Relaxed surfaces of Sc11B20Tl2 (P-6m2)

Miller indices refer to the conventional cell with roughly a = 3.2 Å, c = 43.1 Å. A slab's termination, or an adsorbate's site, needn't be the most stable one. Unless it was free, the lattice is the bulk crystal's, which may come from another functional.

A (0001) slab (20 B, 11 Sc and 2 Tl atoms), relaxed in r2SCAN:
33
Lattice="3.1601 0 0 -1.58 2.7367 0 0 0 55.1116" pbc="T T F"
Tl 0 1.824 7.339
Sc 0 0 10.011
B 1.58 0.912 11.697
B 0 1.824 11.698
Sc 0 0 13.485
B 1.58 0.912 15.239
B 0 1.824 15.237
Sc 0 0 16.995
B 1.58 0.912 18.76
B 0 1.824 18.76
Sc 0 0 20.516
B 1.58 0.912 22.278
B 0 1.824 22.278
Sc 0 0 24.036
B 1.58 0.912 25.797
B 0 1.824 25.797
Sc 0 0 27.556
B 1.58 0.912 29.315
B 0 1.824 29.315
Sc 0 0 31.075
B 1.58 0.912 32.834
B 0 1.824 32.834
Sc 0 0 34.596
B 1.58 0.912 36.352
B 0 1.824 36.352
Sc 0 0 38.117
B 1.58 0.912 39.873
B 0 1.824 39.875
Sc 0 0 41.626
B 1.58 0.912 43.415
B 0 1.824 43.413
Sc 0 0 45.101
Tl 0 1.824 47.772

A (10-13) slab (80 B, 44 Sc and 8 Tl atoms), relaxed in r2SCAN with the first 66 atoms held:
132
Lattice="3.1601 0 0 1.58 43.9105 0 0 0 28.6371" pbc="T T F"
B 1.58 11.249 11.693
Sc 3.16 35.458 11.658
B 1.58 40.818 11.749
B 3.16 26.45 11.8
B 1.58 3.991 12.169
B 1.58 33.563 12.226
Sc 3.16 9.355 12.261
Tl 3.16 19.069 12.253
Sc 3.16 38.917 12.316
B 3.16 0.363 12.407
B 1.58 14.732 12.356
Sc 1.58 24.641 12.385
B 3.16 29.933 12.463
B 1.58 7.448 12.827
Tl 3.16 21.942 12.8
Sc 3.16 12.806 12.918
B 1.58 37.02 12.884
Sc 1.58 28.034 13.031
Sc 3.16 42.375 12.974
B 3.16 3.82 13.065
B 3.16 33.392 13.122
B 1.58 10.908 13.485
B 1.58 40.477 13.542
Sc 1.58 1.923 13.633
Sc 3.16 16.199 13.564
B 3.16 26.116 13.594
B 3.16 7.278 13.723
Sc 1.58 31.486 13.687
B 3.16 36.85 13.78
B 1.58 14.383 14.147
B 3.16 0.022 14.199
Sc 1.58 5.383 14.291
B 3.16 29.591 14.255
Sc 1.58 34.946 14.346
B 3.16 10.737 14.381
B 3.16 40.306 14.438
B 1.58 25.938 14.489
B 3.16 3.479 14.857
Sc 1.58 8.843 14.95
Tl 1.58 18.557 14.941
B 3.16 33.051 14.914
B 3.16 14.22 15.044
Sc 1.58 38.405 15.005
Sc 3.16 24.129 15.073
B 3.16 43.762 15.095
B 1.58 29.421 15.152
B 3.16 6.937 15.515
Tl 1.58 21.43 15.488
Sc 1.58 12.295 15.606
B 3.16 36.508 15.572
Sc 3.16 27.522 15.719
Sc 1.58 41.864 15.663
B 1.58 3.309 15.753
B 1.58 32.881 15.81
B 3.16 10.397 16.174
B 3.16 39.965 16.23
Sc 3.16 1.412 16.321
Sc 1.58 15.688 16.252
B 1.58 25.604 16.283
B 1.58 6.766 16.411
Sc 3.16 30.974 16.376
B 1.58 36.338 16.468
B 3.16 13.872 16.835
B 1.58 29.079 16.944
B 3.16 43.421 16.888
Sc 3.16 4.871 16.979
B 1.58 8.369 7.848
Sc 1.58 2.836 8.326
B 3.16 8.287 8.283
Sc 1.58 6.261 8.932
B 3.16 1.186 9.022
B 1.58 15.317 9.158
B 3.16 4.443 9.553
Sc 1.58 9.939 9.625
B 3.16 15.231 9.616
B 1.58 0.885 9.746
B 3.16 7.944 10.137
Sc 1.58 42.83 10.246
Sc 1.58 13.241 10.252
B 1.58 4.297 10.395
Sc 3.16 28.468 10.404
B 3.16 37.448 10.501
B 3.16 11.398 10.857
Sc 1.58 16.776 10.922
Sc 3.16 2.425 11.018
B 1.58 7.787 11.016
B 1.58 37.344 10.977
B 3.16 41.111 11.033
B 1.58 26.756 11.084
Sc 3.16 31.993 11.09
B 1.58 0.493 11.53
B 3.16 14.884 11.469
Sc 3.16 5.895 11.588
B 1.58 30.108 11.614
Sc 3.16 34.459 17.038
B 1.58 10.237 17.058
B 1.58 39.843 17.106
B 3.16 25.368 17.155
Sc 3.16 8.238 17.588
B 1.58 32.59 17.613
Sc 3.16 37.92 17.614
B 1.58 43.13 17.603
B 1.58 2.984 17.659
B 1.58 13.766 17.703
Sc 1.58 23.437 17.663
B 3.16 28.893 17.825
Tl 3.16 17.931 17.914
B 3.16 2.88 18.136
B 1.58 36.062 18.235
Sc 3.16 11.859 18.256
Sc 1.58 26.83 18.441
Sc 3.16 41.419 18.391
B 3.16 32.457 18.498
Tl 3.16 20.797 18.585
B 1.58 9.878 18.923
B 3.16 24.891 18.9
B 1.58 39.458 18.889
Sc 3.16 15.102 18.976
Sc 1.58 30.522 19.031
B 3.16 35.926 19.076
B 3.16 9.79 19.367
B 1.58 24.604 19.641
B 3.16 39.16 19.613
B 3.16 28.538 19.675
Sc 1.58 34.13 19.698
B 1.58 28.469 20.136
Sc 1.58 37.516 20.31
B 3.16 32.16 20.365
Sc 3.16 23.235 20.621
B 1.58 32.061 20.816
Tl 1.58 17.443 20.926
Tl 1.58 20.453 21.607

A (10-11) slab (80 B, 44 Sc and 8 Tl atoms), relaxed in r2SCAN with the first 56 atoms held:
132
Lattice="3.1601 0 0 1.58 43.2229 0 0 0 27.8494" pbc="T T F"
Sc 3.16 32.16 11.667
B 3.16 4.805 11.76
Tl 1.58 19.661 11.788
Sc 3.16 35.675 11.89
B 3.16 8.318 11.983
Tl 1.58 22.58 11.974
Sc 3.16 39.19 12.113
B 3.16 11.832 12.206
B 1.58 26.82 12.243
Sc 3.16 42.703 12.336
B 3.16 15.37 12.43
B 1.58 30.35 12.467
Sc 1.58 2.994 12.559
B 1.58 33.866 12.69
Sc 1.58 6.508 12.782
B 1.58 37.378 12.912
Sc 1.58 10.023 13.005
B 1.58 40.89 13.135
Sc 1.58 13.53 13.228
B 3.16 26.755 13.153
B 3.16 1.178 13.358
Sc 1.58 16.977 13.446
B 3.16 30.293 13.377
B 3.16 4.69 13.581
B 3.16 33.808 13.6
B 3.16 8.202 13.804
B 3.16 37.32 13.823
B 3.16 11.717 14.027
Sc 1.58 25.033 13.957
B 3.16 40.832 14.046
Sc 1.58 28.48 14.176
B 1.58 1.12 14.268
B 3.16 15.247 14.251
Sc 1.58 31.986 14.398
B 1.58 4.632 14.491
Tl 3.16 19.488 14.52
Sc 1.58 35.502 14.622
B 1.58 8.144 14.714
Tl 3.16 22.407 14.705
Sc 1.58 39.016 14.844
B 1.58 11.659 14.937
B 3.16 26.647 14.974
Sc 1.58 42.53 15.067
B 1.58 15.197 15.161
B 3.16 30.177 15.198
Sc 3.16 2.82 15.29
B 3.16 33.692 15.421
Sc 3.16 6.335 15.513
B 3.16 37.205 15.644
Sc 3.16 9.85 15.736
B 1.58 26.582 15.884
B 3.16 40.717 15.866
Sc 3.16 13.356 15.959
B 1.58 1.005 16.089
B 1.58 30.12 16.108
Sc 3.16 16.804 16.177
B 1.58 37.57 7.833
B 1.58 41.208 8.06
B 3.16 1.604 8.284
B 3.16 37.531 8.297
B 3.16 41.177 8.537
B 1.58 1.59 8.753
Sc 1.58 28.811 8.778
Sc 1.58 32.311 9.038
B 3.16 15.543 9.185
Sc 1.58 35.678 9.213
Sc 1.58 39.307 9.42
B 1.58 15.516 9.649
B 3.16 27.245 9.665
Sc 1.58 42.917 9.652
B 3.16 30.541 9.796
Sc 3.16 3.315 9.881
B 3.16 33.961 10.028
Sc 3.16 6.695 10.151
B 3.16 37.471 10.191
Sc 3.16 10.186 10.371
B 1.58 27.028 10.412
B 3.16 41.057 10.421
Sc 3.16 13.616 10.526
B 1.58 1.421 10.642
B 1.58 30.475 10.653
Sc 3.16 17.213 10.751
B 1.58 4.921 10.908
B 1.58 33.933 10.902
B 1.58 8.378 11.114
Sc 3.16 25.285 11.121
B 1.58 37.443 11.087
B 1.58 11.844 11.342
B 1.58 41.003 11.316
B 3.16 1.34 11.535
B 1.58 15.405 11.531
Sc 3.16 28.701 11.505
B 1.58 4.471 16.314
B 1.58 33.692 16.32
B 1.58 8.03 16.533
B 1.58 37.204 16.502
Sc 3.16 24.69 16.62
B 1.58 40.658 16.735
B 1.58 11.592 16.757
B 3.16 0.89 16.941
B 1.58 15.114 16.964
Sc 3.16 28.154 16.963
Sc 3.16 31.853 17.089
B 3.16 4.391 17.207
Sc 3.16 35.474 17.312
B 3.16 7.975 17.427
Tl 1.58 19.254 17.53
Sc 3.16 38.865 17.478
B 3.16 11.562 17.654
B 1.58 26.29 17.665
Sc 3.16 42.344 17.699
B 3.16 15.116 17.847
Tl 1.58 22.182 17.865
Sc 1.58 2.498 17.967
B 1.58 29.984 17.987
Sc 1.58 6.118 18.196
B 1.58 33.622 18.218
Sc 1.58 9.73 18.43
B 3.16 26.1 18.435
B 3.16 29.972 18.46
Sc 1.58 13.321 18.627
B 3.16 33.575 18.685
Sc 1.58 16.596 18.939
B 3.16 4.222 19.097
B 3.16 7.857 19.311
B 1.58 4.208 19.566
B 3.16 11.497 19.553
Sc 1.58 24.872 19.585
B 1.58 7.828 19.788
B 1.58 11.453 20.022
Tl 3.16 19.191 20.578
Tl 3.16 22.256 20.9

A (10-12) slab (80 B, 44 Sc and 8 Tl atoms), relaxed in r2SCAN with the first 54 atoms held:
132
Lattice="3.1601 0 0 0 43.482 0 0 0 26.9053" pbc="T T F"
B 0 1.286 11.291
B 0 15.508 11.257
Tl 1.58 22.732 11.254
B 1.58 37.672 11.311
Sc 1.58 10.136 11.495
Sc 0 32.313 11.55
B 0 4.776 11.734
B 1.58 26.948 11.789
B 1.58 41.163 11.753
Sc 1.58 13.621 11.937
Sc 0 35.807 11.993
B 1.58 1.171 12.196
B 0 8.268 12.177
B 1.58 30.457 12.234
Sc 1.58 17.048 12.372
Sc 0 39.301 12.437
B 1.58 4.662 12.639
B 0 11.762 12.621
B 0 26.825 12.693
B 1.58 33.951 12.677
Sc 0 42.793 12.88
B 1.58 8.153 13.082
B 0 15.271 13.066
B 0 30.342 13.139
B 1.58 37.442 13.12
Sc 0 2.803 13.323
Sc 1.58 25.056 13.388
B 1.58 11.647 13.526
Tl 0 19.487 13.601
B 0 33.836 13.582
B 1.58 40.933 13.563
Sc 0 6.297 13.766
Sc 1.58 28.483 13.823
B 1.58 0.941 14.006
B 1.58 15.164 13.972
Tl 0 22.388 13.969
B 0 37.328 14.025
Sc 0 9.791 14.21
Sc 1.58 31.968 14.265
B 1.58 4.432 14.449
B 0 26.603 14.504
B 0 40.818 14.468
Sc 0 13.277 14.652
Sc 1.58 35.463 14.708
B 0 0.826 14.911
B 1.58 7.924 14.892
B 0 30.112 14.949
Sc 0 16.704 15.087
Sc 1.58 38.956 15.152
B 1.58 11.418 15.336
B 0 4.317 15.354
B 1.58 26.481 15.408
B 0 33.606 15.392
Sc 1.58 42.449 15.595
Sc 0 43.427 7.528
Sc 0 3.475 7.993
B 0 15.852 8.025
B 1.58 41.806 8.316
Sc 0 6.968 8.438
B 1.58 15.803 8.486
Sc 1.58 29.166 8.457
B 1.58 1.652 8.637
Sc 0 10.45 8.882
Sc 1.58 32.667 8.933
B 1.58 5.118 9.063
B 0 41.544 9.054
B 0 27.542 9.242
Sc 0 13.857 9.259
Sc 1.58 36.149 9.376
B 0 1.528 9.488
B 1.58 8.594 9.507
B 0 30.841 9.575
Sc 0 17.442 9.675
Sc 1.58 39.659 9.695
B 0 5.009 9.932
B 1.58 12.041 9.96
B 1.58 27.28 9.975
B 0 34.294 10.007
Sc 1.58 43.162 10.229
B 0 8.489 10.377
B 1.58 15.601 10.364
B 1.58 30.711 10.426
B 0 37.761 10.445
Tl 1.58 19.941 10.465
Sc 1.58 3.153 10.61
Sc 0 25.495 10.57
B 0 11.952 10.832
B 1.58 34.184 10.875
B 0 41.239 10.866
Sc 1.58 6.64 11.055
Sc 0 28.878 11.165
B 0 7.834 15.781
B 1.58 14.961 15.763
B 1.58 29.966 15.836
B 0 37.145 15.854
Sc 1.58 2.477 15.97
Sc 0 24.546 16.013
B 0 11.371 16.231
B 0 40.595 16.241
B 1.58 33.514 16.284
Sc 1.58 5.967 16.417
B 0 14.907 16.644
Tl 1.58 19.049 16.62
Sc 0 27.969 16.582
B 1.58 37.061 16.739
B 0 0.612 16.797
Sc 1.58 9.501 16.891
Sc 0 31.63 16.915
Tl 1.58 21.956 17.041
B 1.58 40.399 16.976
B 0 4.089 17.222
B 1.58 26.067 17.166
B 1.58 0.571 17.293
Sc 1.58 13.064 17.305
Sc 0 35.191 17.394
B 1.58 4.024 17.712
B 0 7.6 17.661
B 1.58 29.721 17.713
Sc 1.58 16.304 17.84
B 0 25.821 17.921
Sc 0 38.894 17.892
B 1.58 7.529 18.143
B 0 11.191 18.123
B 0 29.69 18.191
B 1.58 33.278 18.158
B 1.58 11.12 18.59
B 0 33.203 18.636
B 1.58 36.904 18.626
Sc 1.58 24.504 18.969
B 0 36.844 19.076
Tl 0 18.706 19.644
Tl 0 21.757 20.066

A (10-11) slab (80 B, 44 Sc and 8 Tl atoms), relaxed in r2SCAN with the first 67 atoms held:
132
Lattice="3.1601 0 0 1.58 43.2229 0 0 0 28.7981" pbc="T T F"
Sc 1.58 39.363 11.668
B 1.58 12.006 11.76
B 3.16 26.994 11.797
Sc 1.58 42.876 11.891
B 1.58 15.544 11.985
B 3.16 30.524 12.021
Sc 3.16 3.167 12.114
B 3.16 34.039 12.244
Sc 3.16 6.681 12.337
B 3.16 37.551 12.467
Sc 3.16 10.197 12.56
B 1.58 26.928 12.707
B 3.16 41.063 12.69
Sc 3.16 13.703 12.782
B 1.58 1.351 12.912
B 1.58 30.466 12.931
Sc 3.16 17.15 13.001
B 1.58 4.863 13.135
B 1.58 33.981 13.154
B 1.58 8.375 13.358
B 1.58 37.494 13.377
Sc 3.16 25.206 13.512
B 1.58 11.891 13.581
B 1.58 41.005 13.6
Sc 3.16 28.653 13.73
B 3.16 1.293 13.823
B 1.58 15.421 13.805
B 3.16 4.805 14.046
Sc 3.16 32.16 13.953
Tl 1.58 19.661 14.074
Sc 3.16 35.675 14.176
B 3.16 8.318 14.268
Tl 1.58 22.58 14.259
Sc 3.16 39.19 14.399
B 3.16 11.832 14.491
B 1.58 26.82 14.528
Sc 3.16 42.703 14.622
B 3.16 15.37 14.716
Sc 1.58 2.994 14.845
B 1.58 30.35 14.752
B 1.58 33.866 14.975
Sc 1.58 6.508 15.068
B 1.58 37.378 15.198
Sc 1.58 10.023 15.291
B 3.16 26.755 15.438
B 1.58 40.89 15.421
Sc 1.58 13.53 15.513
B 3.16 1.178 15.644
Sc 1.58 16.977 15.732
B 3.16 30.293 15.663
B 3.16 4.69 15.866
B 3.16 33.808 15.886
B 3.16 8.202 16.089
B 3.16 37.32 16.108
Sc 1.58 25.033 16.243
B 3.16 11.717 16.312
B 3.16 40.832 16.331
B 3.16 15.247 16.536
Sc 1.58 28.48 16.462
B 1.58 1.12 16.554
Sc 1.58 31.986 16.684
B 1.58 4.632 16.777
Tl 3.16 19.488 16.805
Sc 1.58 35.502 16.907
B 1.58 8.144 17
Tl 3.16 22.407 16.99
Sc 1.58 39.016 17.13
B 1.58 1.66 7.864
B 3.16 1.641 8.299
B 1.58 15.682 8.723
B 3.16 15.659 9.192
Sc 3.16 42.871 9.155
Sc 1.58 3.44 9.434
B 1.58 27.177 9.448
Sc 1.58 6.861 9.712
Sc 1.58 10.353 9.929
B 3.16 27.14 9.915
Sc 1.58 13.776 10.081
B 1.58 37.605 10.099
B 1.58 41.366 10.137
B 3.16 1.538 10.183
Sc 1.58 17.358 10.276
B 3.16 5.079 10.466
B 3.16 37.582 10.566
B 3.16 8.547 10.675
Sc 1.58 25.324 10.789
B 3.16 12.014 10.898
B 3.16 41.197 10.883
Tl 3.16 19.871 10.974
Sc 1.58 28.903 11.034
B 1.58 1.475 11.068
B 3.16 15.572 11.083
Tl 3.16 22.743 11.158
B 1.58 5.004 11.338
Sc 1.58 32.321 11.318
Sc 1.58 35.726 11.485
B 1.58 8.491 11.55
B 1.58 11.723 17.21
B 3.16 26.618 17.234
B 1.58 15.278 17.408
Sc 1.58 42.516 17.378
Sc 3.16 2.698 17.528
B 3.16 30.146 17.484
B 3.16 33.723 17.717
Sc 3.16 6.314 17.758
B 3.16 37.245 17.91
Sc 3.16 9.895 17.985
B 1.58 26.506 18.111
Sc 3.16 13.486 18.191
B 3.16 40.698 18.162
B 1.58 30.071 18.376
Sc 3.16 16.797 18.469
B 1.58 33.689 18.61
B 1.58 4.43 18.66
B 1.58 37.2 18.77
B 1.58 8.037 18.88
B 1.58 40.5 18.925
Sc 3.16 24.864 18.975
B 3.16 4.41 19.13
B 1.58 11.657 19.109
Sc 3.16 28.181 19.117
B 3.16 8.011 19.362
Sc 3.16 31.817 19.394
B 3.16 11.612 19.579
Sc 3.16 35.498 19.595
Sc 3.16 38.933 19.812
Tl 1.58 19.243 19.914
Tl 1.58 22.264 20.107
B 1.58 29.901 20.261
B 1.58 33.62 20.497
B 3.16 29.875 20.723
B 3.16 33.587 20.954

A (10-10) slab (80 B, 44 Sc and 8 Tl atoms), relaxed in r2SCAN with the first 66 atoms held:
132
Lattice="3.1601 0 0 0 43.1362 0 0 0 26.759" pbc="T T F"
B 1.58 1.759 11.099
B 1.58 5.278 11.099
B 1.58 8.797 11.099
B 1.58 12.319 11.099
B 1.58 15.864 11.099
B 1.58 27.272 11.099
B 1.58 30.817 11.099
B 1.58 34.339 11.099
B 1.58 37.858 11.099
B 1.58 41.377 11.099
Sc 0 0 12.011
Sc 0 3.52 12.011
Sc 0 7.042 12.011
Sc 0 10.565 12.011
Sc 0 14.078 12.011
Sc 0 17.532 12.011
Sc 0 25.604 12.011
Sc 0 29.058 12.011
Sc 0 32.572 12.011
Sc 0 36.094 12.011
Sc 0 39.616 12.011
B 1.58 1.759 12.923
B 1.58 5.278 12.923
B 1.58 8.797 12.923
B 1.58 12.32 12.923
B 1.58 15.857 12.923
Tl 1.58 20.106 12.923
Tl 1.58 23.03 12.923
B 1.58 27.279 12.923
B 1.58 30.817 12.923
B 1.58 34.339 12.923
B 1.58 37.858 12.923
B 1.58 41.377 12.923
B 0 1.759 13.836
B 0 5.278 13.836
B 0 8.797 13.836
B 0 12.319 13.836
B 0 15.864 13.836
B 0 27.272 13.836
B 0 30.817 13.836
B 0 34.339 13.836
B 0 37.858 13.836
B 0 41.377 13.836
Sc 1.58 0 14.748
Sc 1.58 3.52 14.748
Sc 1.58 7.042 14.748
Sc 1.58 10.565 14.748
Sc 1.58 14.078 14.748
Sc 1.58 17.532 14.748
Sc 1.58 25.604 14.748
Sc 1.58 29.058 14.748
Sc 1.58 32.572 14.748
Sc 1.58 36.094 14.748
Sc 1.58 39.616 14.748
B 0 1.759 15.66
B 0 5.278 15.66
B 0 8.797 15.66
B 0 12.32 15.66
B 0 15.857 15.66
Tl 0 20.106 15.66
Tl 0 23.03 15.66
B 0 27.279 15.66
B 0 30.817 15.66
B 0 34.339 15.66
B 0 37.858 15.66
B 0 41.377 15.66
B 1.58 1.773 7.823
B 1.58 5.383 7.834
B 1.58 15.802 7.836
B 1.58 27.317 7.835
B 1.58 34.241 7.833
B 1.58 37.845 7.822
B 1.58 41.378 7.818
B 0 1.784 8.312
B 0 5.396 8.304
B 0 15.808 8.305
B 0 27.311 8.305
B 0 34.227 8.304
B 0 37.836 8.311
B 0 41.377 8.313
Sc 1.58 0.007 9.34
Sc 1.58 3.565 9.32
Sc 1.58 7.186 9.324
Sc 1.58 13.984 9.311
Sc 1.58 17.572 9.282
Sc 1.58 25.551 9.286
Sc 1.58 29.129 9.315
Sc 1.58 32.438 9.326
Sc 1.58 36.056 9.321
Sc 1.58 39.612 9.34
Sc 1.58 10.573 9.373
Tl 0 20.122 9.822
Tl 0 23.001 9.818
B 0 1.781 10.204
B 0 5.342 10.201
B 0 8.85 10.244
B 0 12.284 10.24
B 0 15.838 10.196
B 0 27.286 10.197
B 0 34.279 10.202
B 0 37.838 10.204
B 0 41.377 10.206
B 0 30.802 10.259
B 1.58 1.749 16.533
B 1.58 5.225 16.519
B 1.58 15.935 16.529
B 1.58 27.219 16.531
B 1.58 34.379 16.523
B 1.58 37.866 16.533
B 1.58 41.377 16.534
B 1.58 8.757 16.559
B 1.58 12.362 16.558
B 1.58 30.813 16.559
Sc 0 -0.003 17.386
Sc 0 3.502 17.385
Sc 0 6.904 17.434
Sc 0 14.195 17.423
Sc 0 28.986 17.433
Sc 0 32.667 17.442
Sc 0 36.104 17.385
Sc 0 39.618 17.386
Sc 0 10.564 17.462
Sc 0 17.526 17.489
Sc 0 25.632 17.498
B 1.58 8.709 18.452
B 1.58 12.411 18.453
B 1.58 30.819 18.454
Tl 1.58 20.068 18.772
Tl 1.58 23.096 18.776
B 0 8.713 18.916
B 0 12.406 18.919
B 0 30.823 18.905

A (10-12) slab (80 B, 44 Sc and 8 Tl atoms), relaxed in r2SCAN with the first 73 atoms held:
132
Lattice="3.1601 0 0 0 43.482 0 0 0 29.4342" pbc="T T F"
Sc 0 13.277 11.751
Sc 1.58 35.463 11.807
B 0 0.826 12.01
B 1.58 7.924 11.991
B 0 30.112 12.048
Sc 0 16.704 12.186
Sc 1.58 38.956 12.251
B 1.58 11.418 12.435
B 0 4.317 12.453
B 1.58 26.481 12.507
B 0 33.606 12.491
Sc 1.58 42.449 12.694
B 0 7.809 12.896
B 1.58 14.927 12.88
B 0 37.098 12.934
B 1.58 29.998 12.953
Sc 1.58 2.459 13.137
Sc 0 24.712 13.202
B 0 11.302 13.34
Tl 1.58 19.142 13.415
B 1.58 33.492 13.396
B 0 40.589 13.377
Sc 1.58 5.952 13.58
Sc 0 28.138 13.637
B 0 0.597 13.82
B 0 14.819 13.786
Tl 1.58 22.043 13.783
B 1.58 36.983 13.839
Sc 1.58 9.447 14.024
Sc 0 31.624 14.079
B 0 4.088 14.263
B 1.58 26.259 14.318
B 1.58 40.474 14.282
Sc 1.58 12.932 14.466
Sc 0 35.118 14.522
B 1.58 0.482 14.725
B 0 7.579 14.706
B 1.58 29.768 14.763
Sc 1.58 16.359 14.901
Sc 0 38.612 14.966
B 0 11.073 15.15
B 1.58 3.973 15.168
B 0 26.136 15.222
B 1.58 33.262 15.206
Sc 0 42.104 15.409
B 1.58 7.464 15.611
B 0 14.582 15.595
B 1.58 36.753 15.649
B 0 29.653 15.668
Sc 0 2.114 15.852
Sc 1.58 24.367 15.917
B 1.58 10.958 16.054
Tl 0 18.798 16.13
B 0 33.147 16.111
B 1.58 40.244 16.092
Sc 0 5.608 16.295
Sc 1.58 27.794 16.352
B 1.58 0.252 16.535
B 1.58 14.475 16.501
Tl 0 21.699 16.498
B 0 36.639 16.554
Sc 0 9.103 16.739
Sc 1.58 31.279 16.794
B 1.58 3.743 16.978
B 0 25.914 17.033
B 0 40.129 16.997
Sc 0 12.588 17.181
Sc 1.58 34.774 17.237
B 0 0.137 17.44
B 1.58 7.235 17.421
B 0 29.423 17.478
Sc 0 16.015 17.616
Sc 1.58 38.267 17.681
Sc 1.58 3.092 7.789
B 1.58 15.468 7.826
Sc 1.58 6.615 8.256
B 0 15.423 8.292
B 0 1.47 8.577
Sc 1.58 10.095 8.704
B 0 4.79 8.906
Sc 1.58 13.488 9.074
B 1.58 1.21 9.313
B 0 8.245 9.327
B 1.58 26.932 9.273
Sc 1.58 17.059 9.47
B 0 26.867 9.738
B 1.58 4.672 9.755
B 0 11.679 9.785
Sc 0 42.763 9.928
B 1.58 8.141 10.195
B 0 15.234 10.175
Tl 0 19.529 10.331
Sc 0 2.826 10.492
Sc 1.58 24.998 10.494
B 1.58 11.595 10.654
Tl 0 22.39 10.699
B 1.58 41.078 10.809
Sc 0 6.296 10.876
Sc 1.58 28.556 10.962
B 1.58 0.911 11.124
B 1.58 15.135 11.071
Sc 0 9.769 11.327
Sc 1.58 31.953 11.457
B 0 40.836 11.533
B 1.58 4.44 11.573
B 0 26.606 11.614
B 0 3.683 17.528
B 1.58 25.723 17.884
B 0 32.927 17.926
B 0 7.164 17.964
B 1.58 10.755 17.972
Sc 1.58 41.904 18.199
B 1.58 29.256 18.359
B 0 36.461 18.384
B 0 10.662 18.456
Sc 0 24.026 18.639
B 1.58 32.819 18.814
B 0 39.961 18.771
Sc 0 27.333 18.991
Tl 1.58 18.356 19.222
B 1.58 36.388 19.27
Sc 0 30.91 19.466
B 1.58 39.756 19.5
Tl 1.58 21.358 19.596
Sc 0 34.511 19.93
B 1.58 28.965 20.235
Sc 0 38.233 20.417
B 0 28.917 20.703
B 1.58 32.582 20.685
B 0 32.52 21.159
B 1.58 36.238 21.152
B 0 36.179 21.598

A (10-14) slab (80 B, 44 Sc and 8 Tl atoms), relaxed in r2SCAN with the first 82 atoms held:
132
Lattice="3.1601 0 0 0 44.5035 0 0 0 30.0247" pbc="T T F"
B 0 14.472 11.839
B 1.58 3.545 11.89
B 1.58 10.819 11.853
B 0 37.144 11.946
B 0 44.413 11.908
B 1.58 26.217 11.996
Sc 0 8.894 12.306
Sc 0 31.571 12.414
Sc 1.58 42.484 12.36
B 1.58 14.255 12.725
B 0 3.321 12.774
B 1.58 6.956 12.755
B 1.58 36.92 12.83
B 0 40.555 12.811
Tl 0 18.591 12.884
B 0 25.985 12.879
B 1.58 29.645 12.866
Sc 1.58 1.393 13.226
Sc 0 12.299 13.17
Sc 0 34.985 13.28
Sc 1.58 24.144 13.353
B 0 6.732 13.639
B 1.58 10.37 13.622
Tl 0 21.425 13.604
B 1.58 33.059 13.733
B 1.58 40.33 13.695
B 0 43.965 13.677
B 0 29.422 13.751
Sc 0 15.647 14.02
Sc 1.58 4.806 14.092
Sc 0 38.399 14.146
Sc 1.58 27.492 14.202
B 0 2.872 14.542
B 0 10.145 14.506
B 1.58 13.799 14.492
B 0 25.544 14.649
B 0 32.835 14.617
B 1.58 36.471 14.598
B 1.58 43.74 14.561
Sc 1.58 8.22 14.958
Sc 0 41.811 15.012
Sc 1.58 30.898 15.066
B 1.58 2.647 15.426
B 0 6.283 15.408
B 0 13.582 15.378
Tl 1.58 17.917 15.537
B 1.58 25.312 15.531
B 0 28.972 15.519
B 0 36.246 15.483
B 1.58 39.882 15.464
Sc 1.58 11.626 15.823
Sc 0 0.72 15.878
Sc 1.58 34.312 15.933
Sc 0 23.471 16.005
B 1.58 6.059 16.292
B 0 9.697 16.274
Tl 1.58 20.752 16.256
B 0 39.657 16.348
B 1.58 43.291 16.329
B 1.58 28.748 16.403
B 0 32.386 16.385
Sc 0 4.133 16.744
Sc 1.58 14.974 16.672
Sc 1.58 37.725 16.799
Sc 0 26.819 16.855
B 0 13.126 17.144
B 1.58 2.199 17.195
B 1.58 9.472 17.158
B 0 43.067 17.213
B 1.58 24.871 17.301
B 1.58 32.162 17.269
B 0 35.798 17.251
Sc 0 7.547 17.611
Sc 0 30.225 17.719
Sc 1.58 41.138 17.665
B 1.58 12.909 18.03
B 0 1.974 18.079
B 1.58 35.573 18.135
B 0 39.208 18.116
Tl 0 17.244 18.189
B 0 24.639 18.184
B 1.58 28.299 18.171
B 1.58 8.178 7.841
Sc 1.58 2.629 7.983
B 0 8.069 8.27
B 0 0.942 8.578
Sc 1.58 6.006 8.794
B 1.58 0.596 9.281
B 0 4.156 9.307
B 1.58 15.032 9.562
Sc 1.58 9.637 9.709
Sc 0 43.113 9.652
B 0 14.921 10.015
B 1.58 3.961 10.139
B 0 7.615 10.1
B 1.58 41.34 10.326
Sc 1.58 12.895 10.536
Sc 0 2.054 10.648
B 1.58 0.088 11.038
B 1.58 7.405 10.968
B 0 11.019 11.028
B 0 41.014 11.015
Sc 0 5.482 11.428
Sc 1.58 16.38 11.411
Sc 1.58 38.995 11.402
Sc 0 28.03 11.566
Sc 0 11.049 18.452
Sc 0 33.647 18.538
Sc 1.58 22.646 18.563
B 1.58 38.878 18.815
B 1.58 9.048 19.022
B 0 28.069 19.043
B 1.58 31.761 19.055
Sc 0 14.29 19.31
Tl 0 19.968 19.351
B 0 8.949 19.477
Sc 1.58 25.99 19.533
Sc 0 37.133 19.497
B 0 24.032 19.881
B 0 31.581 19.922
B 1.58 35.174 19.869
Sc 1.58 29.626 20.344
B 1.58 23.706 20.603
B 0 34.873 20.559
B 0 27.608 20.872
Tl 1.58 16.632 21.262
B 1.58 27.514 21.331
Sc 1.58 33.252 21.275
Sc 0 22.3 21.521
B 0 31.191 21.773
B 1.58 31.071 22.208
Tl 1.58 19.509 22.335
